Relaxed structures from a DFT study of the aqueous equilibrium [Cu(C2H7NO)(H2O)4]²⁺ ⇌ [Cu(C2H7NO)(OH)(H2O)2]⁺ + H2O + H⁺; ligand, in any protonation state: ethanolamine

They can include metastable forms and fragments. Learned potentials proposed many of the starting structures.

A dissolved species (2 C, 1 Cu, 17 H, 1 N and 6 O atoms, charge +2, doublet), relaxed in B3LYP-D4 in a continuum of water:
27
pbc="F F F"
Cu -0.071 -0.926 -0.378
N 1.079 0.074 0.931
C 0.545 1.204 1.732
C 0.429 2.504 0.961
O -0.559 2.404 -0.08
H 1.404 -0.655 1.573
H 1.916 0.377 0.421
H 1.225 1.394 2.578
H -0.429 0.908 2.147
H 1.403 2.771 0.516
H 0.14 3.297 1.667
O -0.413 -2.409 1.054
O -1.147 -2.05 -1.689
O 0.284 0.529 -1.807
O -2.123 0.098 0.183
O 1.742 -2.169 -1.15
H -0.769 3.291 -0.411
H -0.767 -2.065 1.891
H -1.077 -3.045 0.74
H -1.857 -1.562 -2.139
H -0.589 -2.414 -2.397
H -0.036 1.363 -1.376
H -0.27 0.404 -2.595
H -2.799 -0.059 -0.495
H -1.882 1.043 0.092
H 2.451 -1.621 -1.522
H 2.171 -2.686 -0.45

A dissolved species (2 C, 1 Cu, 15 H, 1 N and 5 O atoms, charge +2, doublet), relaxed in B3LYP-D4 in a continuum of water:
24
pbc="F F F"
Cu -0.042 -0.314 -0.547
N -0.37 1.571 0.005
C 0.27 1.811 1.32
C 0.003 0.622 2.219
O 0.443 -0.543 1.483
H -1.384 1.709 0.063
H -0.019 2.228 -0.696
H -0.112 2.732 1.786
H 1.35 1.926 1.153
H 0.568 0.703 3.159
H -1.071 0.526 2.443
O 2.164 0.14 -1.048
O 0.315 -2.251 -0.989
O -2.235 -0.917 -0.076
O -0.599 0.029 -2.531
H -2.678 -1.38 -0.805
H 2.771 -0.15 -0.349
H -0.311 -0.692 -3.116
H 1.198 -2.554 -0.719
H -0.231 0.839 -2.923
H -0.313 -2.862 -0.566
H 2.485 -0.3 -1.851
H 0.115 -1.356 1.902
H -2.318 -1.516 0.683

A dissolved species (2 C, 1 Cu, 13 H, 1 N and 4 O atoms, charge +2, doublet), relaxed in B3LYP-D4 in a continuum of water:
21
pbc="F F F"
Cu 0.031 0.795 0.152
N -1.298 -0.678 0.4
C -1.411 -1.441 -0.866
C -0.028 -1.597 -1.457
O 0.525 -0.257 -1.513
H -0.955 -1.277 1.159
H -2.21 -0.319 0.697
H -2.054 -0.869 -1.549
H -1.868 -2.428 -0.696
H 0.614 -2.225 -0.821
H -0.068 -2.017 -2.472
O 1.178 2.356 -0.42
O -0.869 2.025 1.482
O 1.682 0.023 1.463
H -0.301 2.759 1.774
H 1.998 -0.855 1.198
H 2.096 2.281 -0.107
H 1.427 -0.076 2.395
H -1.203 1.609 2.295
H 1.241 2.467 -1.384
H 1.472 -0.276 -1.732

A dissolved species (2 C, 1 Cu, 17 H, 1 N and 6 O atoms, charge +2, doublet), relaxed in B3LYP-D4 in a continuum of water:
27
pbc="F F F"
Cu 0.516 0.786 0.201
N -0.653 -0.558 1.128
C -0.815 -1.941 0.615
C -1.757 -2.049 -0.567
O -1.22 -1.375 -1.718
H -1.575 -0.125 1.254
H -0.242 -0.605 2.065
H 0.177 -2.336 0.36
H -1.232 -2.572 1.416
H -1.897 -3.116 -0.798
H -2.74 -1.615 -0.313
O 1.472 -0.69 -1.371
O -0.096 2.475 1.681
O 2.061 0.315 1.53
O 1.642 2.231 -0.69
O -1.026 1.235 -1.102
H -0.715 1.812 -1.818
H 1.733 3.015 -0.122
H 1.895 -0.199 -2.092
H -0.075 2.206 2.613
H 2.654 -0.361 1.16
H -1.717 -1.639 -2.508
H -1.001 2.794 1.537
H -1.235 0.363 -1.525
H 2.55 1.948 -0.892
H 0.662 -1.077 -1.762
H 2.634 1.078 1.719

A dissolved species (2 C, 1 Cu, 15 H, 1 N and 5 O atoms, charge +2, doublet), relaxed in B3LYP-D4 in a continuum of water:
24
pbc="F F F"
Cu 0.378 -0.391 1.108
N -0.044 1.47 0.467
C -0.899 1.665 -0.734
C -0.17 1.44 -2.043
O 0.247 0.069 -2.169
H -0.494 1.931 1.263
H 0.848 1.962 0.339
H -1.268 2.703 -0.744
H -1.77 1 -0.652
H -0.854 1.695 -2.866
H 0.714 2.098 -2.106
O 1.167 -1.975 2.103
O -0.969 -1.602 -0.261
O -0.974 -0.194 2.622
O 1.945 -0.437 -0.177
H 0.525 -0.102 -3.082
H 1.629 -2.628 1.549
H 0.557 -2.492 2.656
H -0.713 -1.268 -1.145
H -0.739 -2.544 -0.263
H -1.809 0.24 2.374
H -1.24 -1.03 3.042
H 2.42 -1.284 -0.216
H 1.512 -0.322 -1.066

A dissolved species (2 C, 1 Cu, 17 H, 1 N and 6 O atoms, charge +2, doublet), relaxed in B3LYP-D4 in a continuum of water:
27
pbc="F F F"
Cu -1.086 0.48 0.054
N 2.334 -0.063 -0.714
C 2.448 -1.445 -0.157
C 1.094 -1.998 0.259
O 0.353 -1.102 1.087
H 1.371 0.122 -1.182
H 2.421 0.64 0.029
H 3.146 -1.411 0.691
H 2.876 -2.094 -0.932
H 0.466 -2.177 -0.624
H 1.253 -2.962 0.769
O -2.285 -1.151 -0.535
O -0.124 0.387 -1.585
O 0.051 2.092 0.806
O -2.673 2.017 -0.659
O -2.095 0.436 1.816
H -3.229 -1.029 -0.343
H -2.115 1.292 2.276
H 0.717 2.389 0.164
H -2.302 2.913 -0.696
H -0.185 1.241 -2.04
H -2.965 1.837 -1.567
H 3.082 0.127 -1.389
H 0.827 -0.936 1.917
H -2.23 -1.276 -1.497
H 0.553 1.863 1.606
H -1.704 -0.191 2.449

A dissolved species (2 C, 1 Cu, 15 H, 1 N and 5 O atoms, charge +2, doublet), relaxed in B3LYP-D4 in a continuum of water:
24
pbc="F F F"
Cu -0.374 -0.005 1.495
N 0.264 -1.455 -1.636
C 0.81 -0.226 -2.289
C 1.038 0.893 -1.285
O -0.101 1.148 -0.46
H 0.547 -2.301 -2.143
H -0.763 -1.442 -1.633
H 1.77 -0.483 -2.757
H 0.108 0.076 -3.078
H 1.851 0.63 -0.595
H 1.331 1.801 -1.834
O 0.755 -1.448 0.989
O -2.071 -1.067 1.101
O -1.565 1.446 2.247
O 1.195 0.916 2.436
H 0.557 -1.546 -0.6
H -0.845 1.474 -0.989
H 0.419 -2.274 1.37
H -1.908 -1.826 0.516
H -2.784 -0.558 0.68
H -1.159 2.329 2.286
H -2.41 1.569 1.781
H 1.303 1.858 2.22
H 2.03 0.489 2.177

A dissolved species (2 C, 1 Cu, 15 H, 1 N and 5 O atoms, charge +2, doublet), relaxed in B3LYP-D4 in a continuum of water:
24
pbc="F F F"
Cu 0.371 -0.385 1.109
N -0.05 1.472 0.456
C -0.889 1.669 -0.756
C -0.147 1.431 -2.055
O 0.255 0.055 -2.171
H -0.514 1.925 1.249
H 0.842 1.968 0.344
H -1.248 2.71 -0.774
H -1.767 1.012 -0.68
H -0.819 1.69 -2.887
H 0.745 2.079 -2.111
O 1.088 -1.992 2.116
O -0.995 -1.584 -0.251
O -0.956 -0.126 2.639
O 1.941 -0.449 -0.172
H 0.538 -0.124 -3.081
H 1.719 -2.554 1.637
H 0.406 -2.598 2.454
H -0.729 -1.265 -1.138
H -0.777 -2.529 -0.24
H -1.852 0.124 2.353
H -1.078 -0.892 3.227
H 2.407 -1.301 -0.206
H 1.51 -0.335 -1.062

A dissolved species with 12 outer waters (2 C, 1 Cu, 39 H, 1 N and 17 O atoms, charge +2, doublet), relaxed in B3LYP-D4 in a continuum of water:
60
pbc="F F F"
Cu 0.28 0.423 0.345
N -0.141 2.327 0.827
C 0.536 2.687 2.093
C 0.437 1.517 3.051
O 0.968 0.383 2.34
H -1.157 2.427 0.936
H 0.14 2.952 0.069
H 0.086 3.586 2.542
H 1.59 2.9 1.871
H 1.029 1.698 3.96
H -0.608 1.316 3.332
O 2.366 1.154 -0.382
O 0.69 -1.535 0.185
O -1.981 -0.212 1.17
O -0.522 0.566 -1.542
H -2.435 -0.593 0.39
H 3.006 0.934 0.328
H -0.007 0.133 -2.276
H 1.54 -1.771 -0.279
H -0.678 1.514 -1.821
H -0.02 -2.085 -0.246
H 2.731 0.752 -1.201
H 0.79 -0.483 2.789
H -2.067 -0.878 1.895
O -3.134 2.202 1.4
H -2.821 1.26 1.419
H -3.729 2.311 2.156
O -1.176 -3.051 -1.022
H -1.573 -3.763 -0.498
H -1.901 -2.405 -1.216
O -2.093 -1.991 3.252
H -1.138 -2.228 3.214
H -2.569 -2.813 3.061
O 0.866 -3.249 -2.897
H 0.099 -3.3 -2.284
H 1.635 -3.115 -2.303
O 2.877 -2.309 -1.152
H 3.223 -1.556 -1.688
H 3.636 -2.696 -0.69
O -1.035 3.102 -2.115
H -1.066 3.325 -3.057
H -1.968 3.197 -1.788
O -3.54 3.262 -1.072
H -4.178 2.715 -1.554
H -3.473 2.852 -0.173
O 3.264 -0.097 -2.678
H 2.429 -0.216 -3.195
H 3.951 0.178 -3.303
O 0.778 -0.642 -3.573
H 0.753 -1.628 -3.425
H 0.4 -0.485 -4.451
O 0.608 -2.201 2.877
H 0.738 -2.23 1.902
H 1.299 -2.756 3.268
O -2.794 -0.93 -1.395
H -2.068 -0.296 -1.615
H -3.532 -0.738 -1.991
O 3.734 0.53 1.969
H 2.798 0.404 2.239
H 4.126 -0.356 2.002

A dissolved species with 12 outer waters (2 C, 1 Cu, 41 H, 1 N and 18 O atoms, charge +2, doublet), relaxed in B3LYP-D4 in a continuum of water:
63
pbc="F F F"
Cu -0.524 0.066 0.392
N -1.579 -1.448 1.219
C -1.583 -2.82 0.655
C -2.536 -2.989 -0.512
O -2.135 -2.195 -1.633
H -2.543 -1.117 1.324
H -1.204 -1.486 2.17
H -0.557 -3.083 0.364
H -1.901 -3.528 1.437
H -2.545 -4.053 -0.796
H -3.559 -2.707 -0.205
O 0.468 -1.32 -1.406
O -1.514 1.487 2.064
O 1.051 -0.381 1.642
O 0.43 1.694 -0.35
O -2.078 0.373 -0.956
H -1.77 0.934 -1.71
H 0.466 2.4 0.345
H 0.806 -0.763 -2.15
H -1.67 1.01 2.918
H 1.562 -1.134 1.241
H -2.655 -2.465 -2.434
H -2.407 1.674 1.691
H -2.245 -0.535 -1.33
H 1.377 1.521 -0.598
H -0.358 -1.747 -1.715
H 1.7 0.374 1.733
O 2.281 -2.321 0.24
H 2.213 -3.263 0.456
H 1.606 -2.134 -0.467
O 2.996 1.339 -1.045
H 3.574 2.08 -1.346
H 3.577 0.546 -0.906
O -3.898 1.656 0.687
H -4.164 2.509 0.312
H -3.388 1.208 -0.025
O 0.445 3.28 1.836
H -0.361 2.753 2.081
H 0.191 4.214 1.864
O 1.504 0.394 -3.282
H 2.09 0.796 -2.602
H 0.736 0.999 -3.325
O 4.597 3.403 -1.882
H 4.573 4.168 -1.285
H 4.336 3.761 -2.746
O -0.812 1.985 -2.757
H -1.159 2.818 -3.11
H -0.326 2.212 -1.932
O 4.472 -0.884 -0.539
H 3.757 -1.513 -0.276
H 4.882 -1.278 -1.323
O -3.55 -2.99 -3.789
H -4.402 -2.531 -3.866
H -3.096 -2.804 -4.627
O 0.487 -1.272 4.203
H 0.76 -0.941 3.315
H 1.185 -0.983 4.81
O 2.752 1.68 1.846
H 2.073 2.381 1.945
H 2.986 1.704 0.895
O -1.83 0.151 4.418
H -1.014 -0.411 4.418
H -2.57 -0.476 4.403

A dissolved species (2 C, 1 Cu, 14 H, 1 N and 5 O atoms, charge +1, doublet), relaxed in B3LYP-D4 in a continuum of water:
23
pbc="F F F"
Cu -0.706 -1.118 0.47
N -0.693 0.809 1.162
C -0.407 1.938 0.242
C 1.069 2.142 -0.037
O 1.616 1.027 -0.763
H -0.061 0.854 1.969
H -1.631 0.938 1.55
H -0.777 2.875 0.689
H -0.959 1.775 -0.695
H 1.183 3.06 -0.634
H 1.622 2.27 0.909
O -2.595 -1.306 0.46
O -0.313 -0.689 -1.851
O 1.331 -1.183 0.734
O -0.623 -3.194 0.264
H 2.495 1.26 -1.1
H -3.046 -0.452 0.516
H 0.437 -0.066 -1.76
H 0.065 -1.479 -2.267
H 1.748 -1.98 0.367
H 1.675 -0.425 0.194
H 0.043 -3.526 -0.36
H -1.475 -3.529 -0.06

A dissolved species (2 C, 1 Cu, 12 H, 1 N and 4 O atoms, charge +1, doublet), relaxed in B3LYP-D4 in a continuum of water:
20
pbc="F F F"
Cu -0.053 -0.698 0.04
N 0.789 0.657 -1.196
C -0.084 1.855 -1.114
C -1.522 1.353 -1.071
O -1.65 0.348 -0.091
H 0.798 0.279 -2.149
H 1.76 0.878 -0.961
H 0.16 2.378 -0.178
H 0.094 2.542 -1.957
H -2.202 2.198 -0.851
H -1.799 0.97 -2.078
O 0.812 0.141 2.056
O 1.539 -2.008 -0.06
O -1.119 -2.233 0.912
H -0.703 -2.651 1.685
H 2.412 -1.582 -0.081
H 1.031 -0.549 2.702
H 0.141 0.685 2.498
H 1.582 -2.641 0.676
H -1.987 -1.923 1.22

A dissolved species (2 C, 1 Cu, 12 H, 1 N and 4 O atoms, charge +1, doublet), relaxed in B3LYP-D4 in a continuum of water:
20
pbc="F F F"
Cu 0.223 0.712 0.598
N 0.919 0.326 -1.264
C 0.403 -0.992 -1.696
C 0.524 -1.964 -0.541
O -0.122 -1.332 0.588
H 0.637 1.062 -1.915
H 1.943 0.328 -1.245
H 0.952 -1.377 -2.57
H -0.652 -0.868 -1.975
H 1.58 -2.155 -0.292
H 0.024 -2.916 -0.769
O 0.775 2.519 0.75
O -0.191 0.686 2.622
O -2.016 0.997 -0.053
H 0.091 -1.801 1.412
H 1.156 2.835 -0.081
H -1.05 0.295 2.853
H -0.209 1.587 2.985
H -2.404 1.789 0.351
H -2.585 0.268 0.242

A dissolved species (2 C, 1 Cu, 10 H, 1 N and 3 O atoms, charge +1, doublet), relaxed in B3LYP-D4 in a continuum of water:
17
pbc="F F F"
Cu -0.195 -0.393 -0.698
N 0.368 -0.449 1.226
C 0.983 0.876 1.497
C 0.144 1.911 0.758
O -0.059 1.492 -0.574
H -0.469 -0.586 1.803
H 1.005 -1.219 1.448
H 2.004 0.855 1.088
H 1.04 1.077 2.579
H 0.658 2.89 0.779
H -0.823 2.039 1.289
O -0.231 -2.408 -0.932
O -0.728 -0.23 -2.651
H -0.433 -2.933 -0.139
H -0.811 -2.753 -1.632
H -1.418 -0.836 -2.971
H -1.034 0.666 -2.87

A dissolved species (2 C, 1 Cu, 12 H, 1 N and 4 O atoms, charge +1, doublet), relaxed in B3LYP-D4 in a continuum of water:
20
pbc="F F F"
Cu 0.204 -0.516 0.804
N 0.259 1.327 0.002
C -0.119 1.247 -1.428
C 0.591 0.065 -2.053
O 0.277 -1.078 -1.226
H -0.364 1.965 0.505
H 1.204 1.712 0.099
H 0.138 2.171 -1.968
H -1.208 1.105 -1.483
H 1.682 0.218 -2.063
H 0.238 -0.111 -3.08
O 0.417 -2.256 1.488
O 0.55 0.242 2.73
O -2.096 -0.394 0.937
H 0.232 -2.909 0.797
H 0.875 -0.466 3.311
H -2.506 -0.189 0.081
H -2.46 -1.26 1.182
H 1.216 0.947 2.788
H 0.87 -1.82 -1.425

A dissolved species (2 C, 1 Cu, 10 H, 1 N and 3 O atoms, charge +1, doublet), relaxed in B3LYP-D4 in a continuum of water:
17
pbc="F F F"
Cu -0.402 -1.027 0.001
N 0.276 0.285 1.37
C 0.214 1.652 0.801
C 0.67 1.594 -0.641
O -0.113 0.545 -1.26
H -0.26 0.224 2.24
H 1.241 0.027 1.602
H -0.83 1.992 0.854
H 0.842 2.354 1.37
H 1.738 1.338 -0.715
H 0.482 2.546 -1.157
O -1.096 -2.088 -1.592
O -0.717 -2.501 1.116
H 0.208 0.347 -2.155
H -1.098 -3.047 -1.438
H -0.635 -1.951 -2.437
H -0.522 -2.29 2.04

A dissolved species (2 C, 1 Cu, 16 H, 1 N and 6 O atoms, charge +1, doublet), relaxed in B3LYP-D4 in a continuum of water:
26
pbc="F F F"
Cu -0.52 -0.134 -0.883
N 0.372 -1.035 0.714
C 1.194 -0.321 1.719
C 0.409 0.69 2.547
O 0.266 1.975 1.924
H -0.38 -1.536 1.198
H 0.948 -1.767 0.289
H 1.626 -1.062 2.412
H 2.028 0.178 1.204
H -0.606 0.31 2.743
H 0.911 0.819 3.517
O 1.179 -0.348 -2.07
O -1.424 0.596 -2.642
O -1.087 -2.43 -1.725
O -2.172 0.243 -0.009
O 0.57 2.093 -0.779
H -2.384 0.658 -2.504
H 0.44 2.13 0.199
H -2.112 0.061 0.94
H -1.898 -2.679 -1.254
H 1.785 -1.072 -1.847
H 1.004 2.535 2.208
H 1.675 0.473 -1.902
H -0.439 -3.097 -1.45
H -0.074 2.717 -1.146
H -1.313 0.002 -3.402

A dissolved species (2 C, 1 Cu, 12 H, 1 N and 4 O atoms, charge +1, doublet), relaxed in B3LYP-D4 in a continuum of water:
20
pbc="F F F"
Cu 0.205 0.172 -0.917
N 0.459 -1.139 0.594
C 1.023 -0.435 1.77
C 0.343 0.91 1.907
O 0.484 1.561 0.624
H -0.453 -1.545 0.826
H 1.06 -1.92 0.32
H 2.1 -0.295 1.595
H 0.894 -1.02 2.693
H 0.824 1.519 2.687
H -0.727 0.794 2.141
O 0.459 -1.33 -2.351
O 0.228 1.439 -2.31
O -2.107 0.054 -0.665
H -2.536 0.509 -1.407
H -0.09 -2.119 -2.211
H 0.165 2.334 -1.946
H -2.456 -0.85 -0.699
H -0.08 2.349 0.573
H 0.204 -0.988 -3.224

A dissolved species with 12 outer waters (2 C, 1 Cu, 36 H, 1 N and 16 O atoms, charge +1, doublet), relaxed in B3LYP-D4 in a continuum of water:
56
pbc="F F F"
Cu -1.253 0.339 -0.325
N -0.652 1.7 -1.701
C -1.152 3.012 -1.232
C -2.563 2.799 -0.703
O -2.569 1.7 0.192
H -1.058 1.458 -2.61
H 0.363 1.706 -1.82
H -0.492 3.348 -0.42
H -1.127 3.765 -2.036
H -2.914 3.713 -0.192
H -3.251 2.606 -1.549
O 0.414 0.984 1.243
O -0.093 -1.106 -1.08
O -2.275 -1.059 0.805
H -2.08 -0.915 1.772
H 0.791 -0.751 -1.382
H 0.699 0.205 1.773
H -0.117 1.528 1.86
H 0.136 -1.815 -0.423
H -3.231 -0.804 0.711
O -1.74 -0.477 3.387
H -1.8 0.508 3.289
H -2.376 -0.732 4.072
O 0.63 -3.039 0.694
H -0.247 -3.487 0.733
H 0.699 -2.502 1.517
O -4.659 0.149 0.394
H -5.162 0.347 1.198
H -3.972 0.881 0.316
O 0.792 -1.28 2.801
H 1.42 -1.348 3.535
H -0.088 -1.084 3.204
O 2.927 -2.779 -0.899
H 2.143 -2.997 -0.352
H 2.823 -1.819 -1.086
O 2.585 -3.366 -3.566
H 1.692 -3.716 -3.703
H 2.667 -3.247 -2.586
O 2.824 -0.738 -4.387
H 2.704 -1.699 -4.183
H 2.101 -0.517 -4.994
O 2.324 -0.213 -1.734
H 2.518 -0.193 -2.7
H 2.429 0.696 -1.355
O -1.719 2.109 2.625
H -2.131 2.057 1.703
H -2.025 2.93 3.035
O 2.303 2.143 -0.404
H 1.677 1.798 0.274
H 3.145 2.321 0.071
O -2.002 -3.827 0.572
H -2.205 -2.866 0.648
H -2.42 -4.236 1.345
O 4.746 2.663 0.841
H 4.674 3.278 1.588
H 5.145 1.866 1.224

A dissolved species with 12 outer waters (2 C, 1 Cu, 36 H, 1 N and 16 O atoms, charge +1, doublet), relaxed in B3LYP-D4 in a continuum of water:
56
pbc="F F F"
Cu 0.094 -0.797 1.143
N -0.452 -2.077 2.61
C -0.652 -1.335 3.875
C -1.298 -0.005 3.544
O -0.487 0.593 2.523
H -1.322 -2.535 2.319
H 0.241 -2.82 2.725
H 0.333 -1.168 4.333
H -1.274 -1.903 4.583
H -1.333 0.649 4.428
H -2.325 -0.15 3.166
O 0.865 -2.346 0.035
O 0.871 0.539 -0.005
O -1.917 -0.985 -0.129
H -2.276 -0.09 -0.342
H 1.86 -2.301 -0.048
H 0.598 1.426 0.274
H -1.585 -1.347 -0.978
H -0.92 1.425 2.135
H 0.498 -2.29 -0.885
O -0.714 -4.711 0.503
H -1.55 -4.242 0.713
H -0.071 -3.986 0.38
O -1.234 2.415 -2.777
H -1.639 2.488 -3.655
H -0.618 1.63 -2.823
O 2.964 1.85 -2.782
H 3.291 1.434 -1.945
H 3.736 1.945 -3.359
O 0.541 0.43 -2.597
H 1.389 0.79 -2.929
H 0.644 0.466 -1.59
O -2.765 1.57 -0.696
H -3.708 1.734 -0.848
H -2.296 1.904 -1.505
O 0.812 3.858 0.558
H 0.967 3.85 -0.423
H 1.604 3.456 0.945
O 1.119 3.87 -2.15
H 0.27 3.474 -2.439
H 1.8 3.207 -2.403
O 3.526 -2.125 -0.109
H 3.619 -1.148 -0.245
H 3.917 -2.533 -0.897
O 3.434 0.585 -0.401
H 2.444 0.596 -0.168
H 3.881 1.083 0.299
O -0.454 -2.015 -2.289
H -0.542 -2.637 -3.026
H -0.047 -1.185 -2.644
O -1.513 2.723 1.472
H -2.003 2.382 0.686
H -0.707 3.167 1.11
O -2.974 -3.117 1.167
H -3.87 -3.387 0.917
H -2.773 -2.304 0.642

A dissolved species with 12 outer waters (2 C, 1 Cu, 38 H, 1 N and 17 O atoms, charge +1, doublet), relaxed in B3LYP-D4 in a continuum of water:
59
pbc="F F F"
Cu -0.236 0.181 -0.082
N 1.082 1.176 -1.25
C 0.481 2.484 -1.591
C -1.014 2.265 -1.78
O -1.518 1.563 -0.658
H 1.237 0.619 -2.094
H 1.99 1.282 -0.795
H 0.653 3.166 -0.746
H 0.946 2.92 -2.49
H -1.529 3.236 -1.89
H -1.193 1.687 -2.708
O 0.757 1.663 1.795
O 1.114 -1.261 0.448
O -1.723 -0.687 1.054
H -1.859 -0.162 1.902
H 1.421 -1.272 1.389
H 0.635 1.284 2.689
H 0.069 2.355 1.731
H 0.792 -2.173 0.23
H -2.557 -0.532 0.546
O -0.707 -1.423 -1.955
H -1.635 -1.457 -2.291
H -0.535 -2.296 -1.546
O 3.667 -0.124 -3.221
H 2.74 -0.337 -3.488
H 3.754 0.831 -3.364
O -3.306 -1.343 -2.842
H -3.774 -2.188 -2.768
H -3.61 -0.807 -2.068
O 1.087 -0.802 -3.888
H 0.409 -1.059 -3.209
H 0.622 -0.216 -4.504
O 3.471 1.02 1.629
H 2.574 1.409 1.547
H 3.618 0.525 0.789
O -1.684 2.98 1.531
H -2.077 3.853 1.392
H -1.688 2.507 0.639
O -2.116 0.805 3.209
H -1.271 0.687 3.696
H -2.029 1.67 2.749
O -3.691 0.19 -0.646
H -2.925 0.85 -0.738
H -4.466 0.693 -0.355
O 3.717 -0.74 -0.511
H 3.71 -0.492 -1.465
H 2.799 -1.019 -0.312
O 0.007 -3.585 -0.347
H 0.481 -4.423 -0.452
H -0.666 -3.717 0.37
O 0.405 0.355 4.312
H 0.809 0.823 5.058
H 1.1 -0.257 3.965
O 2.251 -1.063 2.915
H 2.847 -0.349 2.566
H 2.83 -1.781 3.211
O -1.773 -3.389 1.666
H -1.812 -2.418 1.498
H -2.678 -3.708 1.527
